Relaxed structures from a DFT study of Zn on Mo's site at the 1/2⟨111⟩ 71° mixed dislocation in Mo (Im-3m)

They can include metastable forms and reference structures, such as a clean host or a free molecule. Learned potentials proposed many of the starting structures, and made any amorphous part.

The defect in the dipole's cell (Mo608Zn), relaxed in PBEsol with the first 417 atoms held:
609
Lattice="37.2058 0 -0.4518 1.2365 31.0146 0.4354 0 0 8.1315" pbc="T T T"
Mo 36.503 13.11 -0.17
Mo 25.064 1.937 -0.149
Mo 32.927 1.933 -0.083
Mo 28.993 4.07 -0.117
Mo 36.82 4.25 -0.085
Mo 21.181 4.267 -0.144
Mo 25.13 6.333 -0.12
Mo 32.86 6.316 -0.112
Mo 17.371 6.608 -0.111
Mo 28.992 8.49 -0.117
Mo 36.648 8.634 -0.127
Mo 21.357 8.67 -0.1
Mo 32.789 10.741 -0.128
Mo 25.204 10.775 -0.101
Mo 21.506 13.174 -0.055
Mo 13.905 9.036 0.001
Mo 17.725 11.089 -0.047
Mo 14.124 13.567 0.037
Mo 17.855 15.637 0.018
Mo 10.41 11.468 0.111
Mo 10.399 15.875 0.106
Mo 6.924 9.01 0.228
Mo 6.688 13.537 0.182
Mo 2.95 15.581 0.2
Mo 22.271 30.952 0.219
Mo 3.434 6.584 0.337
Mo 3.089 11.046 0.273
Mo 3.693 2.279 0.429
Mo 7.634 4.643 0.438
Mo 38.205 30.953 0.424
Mo 7.77 0.3 0.521
Mo 15.705 0.194 0.643
Mo 11.747 2.535 0.604
Mo 19.779 2.158 0.719
Mo 15.888 4.507 0.737
Mo 11.963 6.821 0.708
Mo 27.685 1.873 0.775
Mo 35.569 2.031 0.842
Mo 31.592 4.093 0.797
Mo 23.794 4.17 0.767
Mo 27.705 6.286 0.785
Mo 35.445 6.386 0.794
Mo 19.969 6.503 0.786
Mo 31.546 8.502 0.784
Mo 23.896 8.584 0.795
Mo 16.336 8.886 0.841
Mo 27.727 10.72 0.792
Mo 35.31 10.815 0.764
Mo 20.198 10.967 0.831
Mo 16.582 13.432 0.902
Mo 5.072 28.987 0.946
Mo 9.275 9.206 1.041
Mo 12.848 11.391 0.952
Mo 9.16 13.642 1.036
Mo 12.898 15.846 0.98
Mo 16.654 17.957 0.961
Mo 9.136 18.08 1.014
Mo 5.331 20.204 1.024
Mo 12.914 20.298 0.997
Mo 16.745 22.435 0.993
Mo 9.094 22.517 1.004
Mo 5.196 24.632 0.994
Mo 12.935 24.733 1.003
Mo 16.847 26.849 1.021
Mo 9.049 26.926 0.991
Mo 12.955 29.146 1.013
Mo 5.542 11.198 1.137
Mo 5.418 15.718 1.07
Mo 20.862 28.861 1.069
Mo 6.079 6.699 1.244
Mo 1.978 8.735 1.219
Mo 1.771 13.242 1.159
Mo 2.253 4.361 1.279
Mo 2.436 0.066 1.365
Mo 6.379 2.417 1.367
Mo 10.411 0.344 1.469
Mo 10.405 4.759 1.465
Mo 18.37 0.067 1.57
Mo 22.428 2.039 1.639
Mo 14.434 2.425 1.569
Mo 30.302 1.872 1.702
Mo 26.396 4.1 1.68
Mo 34.199 4.157 1.712
Mo 18.549 4.379 1.656
Mo 30.28 6.28 1.691
Mo 22.553 6.41 1.687
Mo 14.726 6.717 1.691
Mo 26.442 8.519 1.693
Mo 34.1 8.553 1.686
Mo 18.83 8.77 1.719
Mo 30.258 10.707 1.687
Mo 22.694 10.862 1.719
Mo 15.277 11.234 1.798
Mo 19.039 13.299 1.776
Mo 11.562 9.219 1.891
Mo 11.65 13.653 1.893
Mo 7.902 15.827 1.942
Mo 15.384 15.757 1.855
Mo 11.649 18.09 1.903
Mo 15.437 20.244 1.889
Mo 7.852 20.278 1.916
Mo 3.993 22.384 1.915
Mo 11.648 22.529 1.905
Mo 7.78 24.703 1.9
Mo 15.511 24.686 1.909
Mo 3.821 26.769 1.873
Mo 11.648 26.949 1.905
Mo 7.714 29.086 1.871
Mo 15.577 29.082 1.937
Mo 7.973 11.368 1.982
Mo 4.231 13.387 2.03
Mo 4.138 17.908 1.959
Mo 0.83 6.478 2.149
Mo 4.482 8.855 2.097
Mo 0.609 10.919 2.105
Mo 1.02 2.149 2.216
Mo 4.919 4.491 2.198
Mo 8.834 6.815 2.218
Mo 35.532 30.827 2.206
Mo 5.109 0.192 2.293
Mo 9.07 2.532 2.331
Mo 13.05 0.301 2.416
Mo 17.114 2.289 2.507
Mo 13.177 4.653 2.495
Mo 36.503 13.11 2.54
Mo 25.064 1.937 2.562
Mo 32.927 1.933 2.628
Mo 28.993 4.07 2.593
Mo 36.82 4.25 2.625
Mo 21.181 4.267 2.567
Mo 25.13 6.333 2.59
Mo 32.86 6.316 2.599
Mo 17.371 6.608 2.6
Mo 28.992 8.49 2.594
Mo 36.648 8.634 2.584
Mo 21.357 8.67 2.61
Mo 32.789 10.741 2.583
Mo 25.204 10.775 2.61
Mo 13.905 9.036 2.712
Mo 17.725 11.089 2.663
Mo 21.506 13.174 2.656
Mo 14.124 13.567 2.748
Mo 17.855 15.637 2.729
Mo 2.414 28.87 2.735
Mo 10.41 11.467 2.822
Mo 10.399 15.875 2.816
Mo 6.629 18.014 2.839
Mo 14.158 18.044 2.789
Mo 2.826 20.1 2.846
Mo 17.947 20.157 2.78
Mo 10.383 20.311 2.812
Mo 6.541 22.465 2.813
Mo 14.199 22.5 2.805
Mo 2.604 24.541 2.802
Mo 18.088 24.609 2.811
Mo 10.36 24.739 2.807
Mo 6.441 26.862 2.786
Mo 14.244 26.919 2.819
Mo 10.339 29.147 2.796
Mo 6.924 9.01 2.939
Mo 6.688 13.537 2.893
Mo 2.95 15.581 2.911
Mo 18.212 28.98 2.86
Mo 22.271 30.952 2.93
Mo 3.434 6.584 3.047
Mo 3.089 11.046 2.983
Mo 3.693 2.279 3.139
Mo 7.634 4.643 3.148
Mo 38.205 30.953 3.135
Mo 7.77 0.3 3.232
Mo 11.747 2.535 3.315
Mo 15.705 0.194 3.353
Mo 19.779 2.158 3.43
Mo 15.888 4.507 3.448
Mo 11.963 6.821 3.419
Mo 27.685 1.873 3.485
Mo 31.592 4.093 3.508
Mo 23.794 4.17 3.477
Mo 27.705 6.286 3.495
Mo 35.445 6.386 3.505
Mo 19.969 6.503 3.497
Mo 31.546 8.502 3.495
Mo 23.896 8.584 3.505
Mo 27.727 10.72 3.502
Mo 35.31 10.815 3.475
Mo 20.198 10.967 3.542
Mo 35.569 2.031 3.553
Mo 16.336 8.886 3.552
Mo 16.582 13.432 3.612
Mo 12.848 11.391 3.662
Mo 9.16 13.642 3.746
Mo 12.898 15.846 3.691
Mo 16.654 17.957 3.672
Mo 9.136 18.08 3.725
Mo 5.331 20.204 3.735
Mo 12.914 20.298 3.707
Mo 16.745 22.435 3.704
Mo 9.094 22.517 3.714
Mo 5.196 24.632 3.704
Mo 12.935 24.733 3.714
Mo 16.847 26.849 3.732
Mo 9.049 26.926 3.701
Mo 5.072 28.987 3.657
Mo 12.955 29.146 3.724
Mo 9.274 9.205 3.752
Mo 5.542 11.198 3.848
Mo 5.418 15.718 3.78
Mo 20.862 28.861 3.78
Mo 1.978 8.735 3.929
Mo 1.771 13.242 3.869
Mo 2.253 4.361 3.99
Mo 6.079 6.699 3.954
Mo 2.436 0.066 4.075
Mo 6.379 2.417 4.078
Mo 10.411 0.344 4.179
Mo 10.405 4.759 4.176
Mo 18.37 0.067 4.28
Mo 22.428 2.039 4.349
Mo 14.434 2.425 4.279
Mo 30.302 1.872 4.413
Mo 26.396 4.1 4.39
Mo 34.199 4.157 4.423
Mo 18.549 4.379 4.367
Mo 30.28 6.28 4.402
Mo 22.553 6.41 4.398
Mo 14.726 6.717 4.402
Mo 26.442 8.519 4.404
Mo 34.1 8.553 4.396
Mo 18.83 8.77 4.429
Mo 30.258 10.707 4.397
Mo 22.694 10.862 4.429
Mo 15.277 11.234 4.509
Mo 19.039 13.299 4.487
Mo 11.562 9.219 4.602
Mo 11.65 13.653 4.603
Mo 15.384 15.757 4.565
Mo 11.649 18.09 4.613
Mo 15.437 20.244 4.6
Mo 7.852 20.278 4.627
Mo 3.993 22.384 4.626
Mo 11.648 22.529 4.616
Mo 7.78 24.703 4.61
Mo 15.511 24.686 4.619
Mo 3.821 26.769 4.584
Mo 11.648 26.949 4.616
Mo 7.714 29.086 4.581
Mo 15.577 29.082 4.647
Mo 7.973 11.368 4.693
Mo 4.231 13.387 4.741
Mo 7.902 15.827 4.653
Mo 4.138 17.908 4.669
Mo 4.482 8.855 4.808
Mo 0.609 10.919 4.816
Mo 1.02 2.149 4.926
Mo 4.919 4.491 4.909
Mo 0.83 6.478 4.86
Mo 8.834 6.815 4.928
Mo 35.532 30.827 4.917
Mo 5.109 0.192 5.004
Mo 9.07 2.532 5.041
Mo 13.05 0.301 5.126
Mo 17.114 2.289 5.218
Mo 13.177 4.653 5.205
Mo 25.064 1.937 5.272
Mo 32.927 1.933 5.338
Mo 28.993 4.07 5.304
Mo 36.82 4.25 5.336
Mo 21.181 4.267 5.277
Mo 25.13 6.333 5.301
Mo 32.86 6.316 5.309
Mo 17.371 6.608 5.31
Mo 28.992 8.49 5.304
Mo 36.648 8.634 5.294
Mo 21.357 8.67 5.321
Mo 32.788 10.741 5.293
Mo 25.204 10.775 5.32
Mo 36.503 13.11 5.251
Mo 13.905 9.036 5.422
Mo 17.725 11.089 5.374
Mo 21.506 13.174 5.366
Mo 17.855 15.637 5.439
Mo 2.414 28.87 5.445
Mo 10.41 11.467 5.532
Mo 14.124 13.567 5.459
Mo 10.399 15.875 5.527
Mo 14.158 18.044 5.5
Mo 17.947 20.157 5.49
Mo 10.383 20.311 5.522
Mo 6.541 22.465 5.524
Mo 14.199 22.5 5.516
Mo 2.604 24.541 5.512
Mo 18.088 24.609 5.522
Mo 10.36 24.739 5.518
Mo 6.441 26.862 5.497
Mo 14.244 26.919 5.529
Mo 10.339 29.147 5.507
Mo 6.924 9.01 5.649
Mo 6.688 13.537 5.603
Mo 2.95 15.581 5.621
Mo 6.629 18.014 5.55
Mo 2.826 20.1 5.556
Mo 18.212 28.98 5.57
Mo 22.271 30.952 5.64
Mo 3.089 11.046 5.694
Mo 3.693 2.279 5.85
Mo 3.434 6.584 5.758
Mo 38.205 30.953 5.845
Mo 7.77 0.3 5.942
Mo 7.634 4.642 5.859
Mo 11.747 2.535 6.025
Mo 15.705 0.194 6.064
Mo 19.779 2.158 6.14
Mo 11.963 6.821 6.129
Mo 27.685 1.873 6.196
Mo 31.592 4.093 6.218
Mo 23.794 4.17 6.188
Mo 15.888 4.507 6.158
Mo 27.705 6.286 6.206
Mo 35.445 6.386 6.215
Mo 19.969 6.503 6.207
Mo 31.546 8.502 6.205
Mo 23.896 8.584 6.216
Mo 27.727 10.72 6.213
Mo 35.31 10.815 6.185
Mo 35.569 2.031 6.263
Mo 16.336 8.886 6.262
Mo 20.198 10.967 6.252
Mo 16.582 13.432 6.323
Mo 12.848 11.39 6.373
Mo 12.898 15.846 6.401
Mo 16.654 17.957 6.382
Mo 9.136 18.08 6.435
Mo 5.331 20.204 6.445
Mo 12.914 20.298 6.418
Mo 16.745 22.435 6.415
Mo 9.094 22.517 6.425
Mo 5.196 24.632 6.415
Mo 12.935 24.733 6.424
Mo 16.847 26.849 6.442
Mo 9.049 26.926 6.412
Mo 5.072 28.987 6.367
Mo 12.955 29.146 6.434
Mo 9.274 9.206 6.463
Mo 9.16 13.642 6.457
Mo 5.418 15.718 6.491
Mo 20.862 28.861 6.49
Mo 1.978 8.735 6.64
Mo 5.542 11.198 6.558
Mo 1.771 13.242 6.58
Mo 2.253 4.361 6.7
Mo 6.079 6.699 6.665
Mo 2.436 0.066 6.786
Mo 6.379 2.417 6.789
Mo 10.411 0.344 6.89
Mo 10.405 4.758 6.887
Mo 18.37 0.067 6.991
Mo 14.434 2.425 6.99
Mo 30.302 1.872 7.124
Mo 22.428 2.039 7.06
Mo 26.396 4.1 7.101
Mo 34.199 4.157 7.134
Mo 18.549 4.379 7.078
Mo 30.28 6.28 7.113
Mo 22.553 6.41 7.109
Mo 14.726 6.717 7.113
Mo 26.442 8.519 7.115
Mo 34.1 8.553 7.107
Mo 18.83 8.77 7.14
Mo 30.258 10.707 7.108
Mo 22.694 10.862 7.14
Mo 15.277 11.234 7.22
Mo 19.039 13.299 7.198
Mo 11.562 9.219 7.313
Mo 11.65 13.653 7.314
Mo 15.384 15.757 7.276
Mo 11.649 18.09 7.324
Mo 15.437 20.244 7.311
Mo 7.852 20.278 7.338
Mo 3.993 22.384 7.337
Mo 11.648 22.529 7.327
Mo 7.78 24.703 7.321
Mo 15.511 24.686 7.33
Mo 3.821 26.769 7.295
Mo 11.648 26.949 7.327
Mo 7.714 29.086 7.292
Mo 7.973 11.368 7.404
Mo 7.902 15.827 7.364
Mo 4.138 17.908 7.38
Mo 15.577 29.082 7.358
Mo 4.482 8.855 7.519
Mo 0.609 10.919 7.527
Mo 4.231 13.387 7.452
Mo 1.02 2.149 7.637
Mo 4.919 4.491 7.62
Mo 0.83 6.478 7.571
Mo 8.834 6.815 7.639
Mo 35.532 30.827 7.627
Mo 5.109 0.192 7.715
Mo 13.05 0.301 7.837
Mo 9.07 2.532 7.752
Mo 17.114 2.289 7.929
Mo 13.177 4.653 7.916
Mo 14.158 18.044 8.211
Mo 17.947 20.157 8.201
Mo 10.383 20.311 8.233
Mo 6.541 22.465 8.235
Mo 14.199 22.5 8.227
Mo 2.604 24.541 8.223
Mo 18.088 24.609 8.233
Mo 10.36 24.739 8.229
Mo 6.441 26.862 8.208
Mo 14.244 26.919 8.24
Mo 2.414 28.87 8.156
Mo 10.339 29.147 8.218
Mo 6.629 18.014 8.261
Mo 2.826 20.1 8.267
Mo 18.212 28.98 8.281
Mo 32.736 15.202 -0.157
Mo 28.993 12.931 -0.116
Mo 25.258 15.262 -0.069
Mo 21.601 17.719 0.008
Mo 21.812 22.249 0.063
Mo 25.94 24.286 0.095
Mo 22.1 26.638 0.131
Mo 26.217 28.58 0.226
Mo 30.256 26.256 0.338
Mo 30.229 30.674 0.324
Mo 34.266 28.606 0.425
Mo 35.085 19.832 0.65
Mo 34.57 24.322 0.554
Mo 35.219 15.306 0.717
Mo 31.506 12.942 0.773
Mo 23.985 13.059 0.825
Mo 27.742 15.173 0.804
Mo 31.477 17.386 0.752
Mo 27.776 19.611 0.832
Mo 31.351 21.853 0.763
Mo 20.32 15.509 0.894
Mo 24.059 17.583 0.88
Mo 24.307 22.127 0.937
Mo 20.442 20.052 0.953
Mo 1.455 22.283 1.022
Mo 20.675 24.516 0.999
Mo 24.77 26.498 1.05
Mo 1.184 26.657 0.962
Mo 1.661 17.778 1.083
Mo 28.773 24.161 1.125
Mo 24.939 30.821 1.148
Mo 28.898 28.473 1.193
Mo 32.871 30.72 1.269
Mo 33.016 26.385 1.364
Mo 36.95 28.741 1.362
Mo 37.546 19.975 1.516
Mo 37.209 24.435 1.453
Mo 37.69 15.44 1.587
Mo 33.946 17.494 1.606
Mo 33.696 22.019 1.562
Mo 26.483 12.973 1.708
Mo 34.012 13.008 1.658
Mo 30.242 15.149 1.681
Mo 26.517 17.448 1.741
Mo 30.208 19.583 1.654
Mo 26.761 21.956 1.731
Mo 22.785 15.379 1.767
Mo 19.134 17.844 1.841
Mo 22.915 19.928 1.829
Mo 19.285 22.349 1.886
Mo 23.284 24.407 1.893
Mo 19.463 26.752 1.93
Mo 27.482 26.349 2.016
Mo 23.534 28.724 1.994
Mo 27.591 30.714 2.087
Mo 31.576 28.489 2.176
Mo 31.799 24.203 2.304
Mo 35.726 26.53 2.305
Mo 36.149 22.168 2.408
Mo 36.404 17.638 2.47
Mo 32.653 19.667 2.513
Mo 28.992 12.931 2.596
Mo 32.736 15.201 2.555
Mo 25.255 15.257 2.643
Mo 28.994 17.366 2.602
Mo 29.067 21.818 2.569
Mo 21.602 17.718 2.719
Mo 25.357 19.775 2.691
Mo 21.812 22.249 2.774
Mo 25.939 24.291 2.803
Mo 22.1 26.637 2.841
Mo 26.216 28.581 2.938
Mo 30.245 26.264 3.047
Mo 30.229 30.674 3.034
Mo 34.264 28.605 3.136
Mo 34.564 24.321 3.262
Mo 35.221 15.306 3.427
Mo 35.084 19.833 3.361
Mo 31.505 12.94 3.482
Mo 23.987 13.061 3.536
Mo 27.74 15.173 3.512
Mo 31.472 17.394 3.455
Mo 27.786 19.619 3.537
Mo 31.335 21.813 3.477
Mo 20.32 15.509 3.603
Mo 24.061 17.581 3.588
Mo 24.317 22.126 3.638
Mo 20.44 20.05 3.662
Mo 1.451 22.282 3.732
Mo 20.676 24.517 3.707
Mo 1.183 26.657 3.673
Mo 1.661 17.778 3.793
Mo 28.725 24.211 3.84
Mo 24.771 26.499 3.762
Mo 28.899 28.481 3.904
Mo 24.94 30.819 3.858
Mo 32.872 30.722 3.98
Mo 33.011 26.378 4.07
Mo 36.951 28.741 4.072
Mo 37.547 19.974 4.228
Mo 37.208 24.436 4.166
Mo 37.689 15.44 4.299
Mo 33.942 17.492 4.317
Mo 33.681 22.022 4.279
Mo 26.484 12.972 4.421
Mo 34.011 13.009 4.369
Mo 30.243 15.149 4.393
Mo 30.219 19.56 4.381
Mo 22.783 15.379 4.479
Mo 26.521 17.455 4.457
Mo 22.915 19.93 4.54
Mo 26.727 21.962 4.457
Mo 19.135 17.844 4.552
Mo 19.288 22.349 4.598
Mo 23.281 24.408 4.604
Mo 19.463 26.751 4.642
Mo 27.493 26.343 4.739
Mo 23.533 28.724 4.705
Mo 27.593 30.713 4.798
Mo 31.573 28.488 4.885
Mo 31.816 24.206 5.014
Mo 35.727 26.532 5.015
Mo 36.15 22.166 5.114
Mo 36.403 17.638 5.179
Mo 32.652 19.666 5.228
Mo 28.992 12.931 5.305
Mo 32.738 15.197 5.263
Mo 28.989 17.363 5.309
Mo 29.041 21.786 5.298
Mo 25.256 15.259 5.35
Mo 21.602 17.719 5.428
Mo 25.357 19.771 5.398
Mo 21.808 22.248 5.481
Mo 25.939 24.291 5.515
Mo 22.099 26.637 5.551
Mo 26.217 28.58 5.648
Mo 30.231 30.674 5.746
Mo 30.252 26.258 5.767
Mo 34.264 28.605 5.845
Mo 34.568 24.323 5.972
Mo 35.22 15.307 6.139
Mo 35.084 19.831 6.071
Mo 31.506 12.941 6.194
Mo 23.987 13.062 6.247
Mo 27.742 15.173 6.224
Mo 31.474 17.384 6.171
Mo 31.296 21.837 6.215
Mo 20.319 15.508 6.315
Mo 24.058 17.582 6.3
Mo 27.795 19.641 6.267
Mo 20.44 20.051 6.375
Mo 24.297 22.126 6.352
Mo 1.452 22.283 6.444
Mo 20.675 24.516 6.42
Mo 1.184 26.657 6.384
Mo 1.662 17.778 6.504
Mo 24.771 26.499 6.474
Mo 28.75 24.122 6.553
Mo 28.899 28.474 6.616
Mo 24.939 30.819 6.57
Mo 32.872 30.721 6.69
Mo 33.023 26.387 6.778
Mo 36.951 28.742 6.782
Mo 37.545 19.976 6.937
Mo 37.208 24.434 6.875
Mo 37.688 15.44 7.009
Mo 33.943 17.496 7.027
Mo 33.687 22.022 6.976
Mo 26.483 12.974 7.13
Mo 34.012 13.006 7.08
Mo 30.242 15.148 7.102
Mo 30.226 19.549 7.094
Mo 22.784 15.379 7.189
Mo 26.515 17.444 7.161
Mo 22.914 19.928 7.249
Mo 26.694 21.966 7.163
Mo 19.135 17.844 7.263
Mo 19.283 22.349 7.308
Mo 23.277 24.408 7.315
Mo 27.493 26.33 7.441
Mo 19.462 26.751 7.351
Mo 23.534 28.724 7.415
Mo 27.593 30.712 7.508
Mo 31.575 28.487 7.597
Mo 31.86 24.222 7.718
Mo 35.728 26.532 7.726
Mo 36.145 22.166 7.825
Mo 36.404 17.638 7.89
Mo 32.652 19.672 7.942
Mo 28.99 17.361 8.022
Zn 29.037 21.781 7.985
Mo 25.355 19.775 8.107
